Relaxed structures from a DFT study of these cases:
- Fe (Im-3m)
- pseudomorphic Fe on Pt(100)

They can include metastable forms and reference structures, such as a clean host or a free molecule. Learned potentials proposed many of the starting structures, and made any amorphous part.

Whole layers (FePt9, net moment 2.9 μB), relaxed in r2SCAN+rVV10 with the first 2 atoms held:
10
Lattice="2.7759 0 0 0 2.7759 0 0 0 37.7" pbc="T T F"
Pt 0 0 2
Pt 1.388 1.388 3.963
Pt 0 0 5.912
Pt 1.388 1.388 7.875
Pt 2.776 2.776 9.841
Pt 1.388 1.388 11.802
Pt 2.776 2.776 13.762
Pt 1.388 1.388 15.733
Pt 2.776 2.776 17.783
Fe 1.388 1.388 19.508

Whole layers (FePt9, net moment 3.5 μB), relaxed in PBEsol with the first 2 atoms held:
10
Lattice="2.7707 0 0 0 2.7707 0 0 0 37.6299" pbc="T T F"
Pt 0 0 1.996
Pt 1.385 1.385 3.955
Pt 0 0 5.902
Pt 1.385 1.385 7.86
Pt 0 0 9.822
Pt 1.385 1.385 11.78
Pt 0 0 13.737
Pt 1.385 1.385 15.699
Pt 0 0 17.739
Fe 1.386 1.386 19.411

Whole layers (FePt9, net moment 3.6 μB), relaxed in rev-vdW-DF2 with the first 2 atoms held:
10
Lattice="2.7964 0 0 0 2.7964 0 0 0 37.9786" pbc="T T F"
Pt 0 0 2.015
Pt 1.398 1.398 3.992
Pt 0 0 5.957
Pt 1.398 1.398 7.934
Pt 0 0 9.914
Pt 1.398 1.398 11.89
Pt 0 0 13.867
Pt 1.398 1.398 15.849
Pt 0 0 17.914
Fe 1.398 1.398 19.602

Whole layers (FePt9, net moment 3.7 μB), relaxed in RPBE with the first 2 atoms held:
10
Lattice="2.8235 0 0 0 2.8235 0 0 0 38.3462" pbc="T T F"
Pt 0 0 2.034
Pt 1.412 1.412 4.031
Pt 0 0 6.013
Pt 1.412 1.412 8.009
Pt 0 0 10.008
Pt 1.412 1.412 12.004
Pt 0 0 13.999
Pt 1.412 1.412 16.001
Pt 0 0 18.09
Fe 1.412 1.412 19.808

Whole layers (Fe2Pt9, net moment 8.2 μB), relaxed in r2SCAN+rVV10 with the first 2 atoms held:
11
Lattice="2.7759 0 0 0 2.7759 0 0 0 37.7" pbc="T T F"
Pt 0 0 2
Pt 1.388 1.388 3.963
Pt 0 0 5.914
Pt 1.388 1.388 7.88
Pt 0 0 9.847
Pt 1.388 1.388 11.81
Pt 0 0 13.772
Pt 1.388 1.388 15.745
Pt 0 0 17.784
Fe 1.388 1.388 19.501
Fe 0 0 20.989

Whole layers (Fe2Pt9, net moment 6 μB), relaxed in PBEsol with the first 2 atoms held:
11
Lattice="2.7707 0 0 0 2.7707 0 0 0 37.6299" pbc="T T F"
Pt 0 0 1.996
Pt 1.385 1.385 3.955
Pt 0 0 5.901
Pt 1.385 1.385 7.859
Pt 0 0 9.82
Pt 1.385 1.385 11.779
Pt 0 0 13.737
Pt 1.385 1.385 15.701
Pt 0 0 17.713
Fe 1.385 1.385 19.443
Fe 0 0 20.849

Whole layers (Fe2Pt9, net moment 6 μB), relaxed in rev-vdW-DF2 with the first 2 atoms held:
11
Lattice="2.7964 0 0 0 2.7964 0 0 0 37.9786" pbc="T T F"
Pt 0 0 2.015
Pt 1.398 1.398 3.992
Pt 0.001 0.001 5.956
Pt 1.401 1.401 7.933
Pt 0.004 0.004 9.913
Pt 1.403 1.403 11.89
Pt 0.005 0.005 13.866
Pt 1.402 1.402 15.851
Pt 0.001 0.001 17.888
Fe 1.408 1.408 19.631
Fe 2.752 2.752 21.065

Whole layers (Fe2Pt9, net moment 6.4 μB), relaxed in RPBE with the first 2 atoms held:
11
Lattice="2.8235 0 0 0 2.8235 0 0 0 38.3462" pbc="T T F"
Pt 0 0 2.034
Pt 1.412 1.412 4.031
Pt 0 0 6.014
Pt 1.412 1.412 8.011
Pt 0 0 10.011
Pt 1.412 1.412 12.008
Pt 0 0 14.004
Pt 1.412 1.412 16.009
Pt 0 0 18.073
Fe 1.412 1.412 19.837
Fe 0 0 21.317

Whole layers (Fe3Pt9, net moment 10.8 μB), relaxed in r2SCAN+rVV10 with the first 2 atoms held:
12
Lattice="2.7759 0 0 0 2.7759 0 0 0 37.7" pbc="T T F"
Pt 0 0 2
Pt 1.388 1.388 3.963
Pt 0 0 5.915
Pt 1.389 1.389 7.88
Pt 0.001 0.001 9.848
Pt 1.389 1.389 11.811
Pt 0.002 0.002 13.773
Pt 1.39 1.39 15.742
Pt 0.003 0.003 17.799
Fe 1.39 1.39 19.482
Fe 0.003 0.003 21.015
Fe 1.39 1.39 22.467

Whole layers (Fe3Pt9, net moment 8.3 μB), relaxed in PBEsol with the first 2 atoms held:
12
Lattice="2.7707 0 0 0 2.7707 0 0 0 37.6299" pbc="T T F"
Pt 0 0 1.996
Pt 1.385 1.385 3.955
Pt 0 0 5.902
Pt 1.385 1.385 7.861
Pt 0 0 9.823
Pt 1.385 1.385 11.783
Pt 0 0 13.742
Pt 1.385 1.385 15.704
Pt 0 0 17.736
Fe 1.385 1.385 19.417
Fe 0 0 20.871
Fe 1.385 1.385 22.252

Whole layers (Fe3Pt9, net moment 8.5 μB), relaxed in rev-vdW-DF2 with the first 2 atoms held:
12
Lattice="2.7964 0 0 0 2.7964 0 0 0 37.9786" pbc="T T F"
Pt 0 0 2.015
Pt 1.398 1.398 3.992
Pt 0 0 5.956
Pt 1.398 1.398 7.933
Pt 0 0 9.913
Pt 1.399 1.399 11.891
Pt 0.001 0.001 13.867
Pt 1.399 1.399 15.849
Pt 0.001 0.001 17.905
Fe 1.399 1.399 19.597
Fe 0.001 0.001 21.068
Fe 1.399 1.399 22.466

Whole layers (Fe3Pt9, net moment 8.9 μB), relaxed in RPBE with the first 2 atoms held:
12
Lattice="2.8235 0 0 0 2.8235 0 0 0 38.3462" pbc="T T F"
Pt 0 0 2.034
Pt 1.412 1.412 4.031
Pt 0 0 6.013
Pt 1.411 1.411 8.01
Pt 2.823 2.823 10.009
Pt 1.411 1.411 12.005
Pt 2.823 2.823 14.001
Pt 1.411 1.411 16.002
Pt 2.823 2.823 18.086
Fe 1.411 1.411 19.802
Fe 2.823 2.823 21.338
Fe 1.411 1.411 22.784

Whole layers (FePt9, net moment 4.9 μB), relaxed in r2SCAN+rVV10 with the first 2 atoms held:
10
Lattice="2.7759 0 0 0 2.7759 0 0 0 37.7" pbc="T T F"
Pt 0 0 2
Pt 1.388 1.388 3.963
Pt 0 0 5.914
Pt 1.388 1.388 7.877
Pt 0 0 9.839
Pt 1.388 1.388 11.799
Pt 2.775 2.775 13.775
Pt 1.387 1.387 15.811
Fe 2.775 2.775 17.605
Pt 1.387 1.387 19.312

Whole layers (FePt9, net moment 3.7 μB), relaxed in PBEsol with the first 2 atoms held:
10
Lattice="2.7707 0 0 0 2.7707 0 0 0 37.6299" pbc="T T F"
Pt 0 0 1.996
Pt 1.385 1.385 3.955
Pt 0 0 5.902
Pt 1.385 1.385 7.859
Pt 0 0 9.817
Pt 1.385 1.385 11.774
Pt 0 0 13.741
Pt 1.385 1.385 15.759
Fe 0 0 17.531
Pt 1.385 1.385 19.214

Whole layers (FePt9, net moment 3.8 μB), relaxed in rev-vdW-DF2 with the first 2 atoms held:
10
Lattice="2.7964 0 0 0 2.7964 0 0 0 37.9786" pbc="T T F"
Pt 0 0 2.015
Pt 1.398 1.398 3.992
Pt 0 0 5.957
Pt 1.398 1.398 7.932
Pt 0 0 9.909
Pt 1.398 1.398 11.884
Pt 0 0 13.872
Pt 1.398 1.398 15.914
Fe 0 0 17.7
Pt 1.398 1.398 19.403

Whole layers (FePt9, net moment 4 μB), relaxed in RPBE with the first 2 atoms held:
10
Lattice="2.8235 0 0 0 2.8235 0 0 0 38.3462" pbc="T T F"
Pt 0 0 2.034
Pt 1.412 1.412 4.031
Pt 0 0 6.013
Pt 1.412 1.412 8.008
Pt 0 0 10.004
Pt 1.412 1.412 11.998
Pt 2.823 2.823 14.005
Pt 1.411 1.411 16.071
Fe 2.823 2.823 17.89
Pt 1.411 1.411 19.623
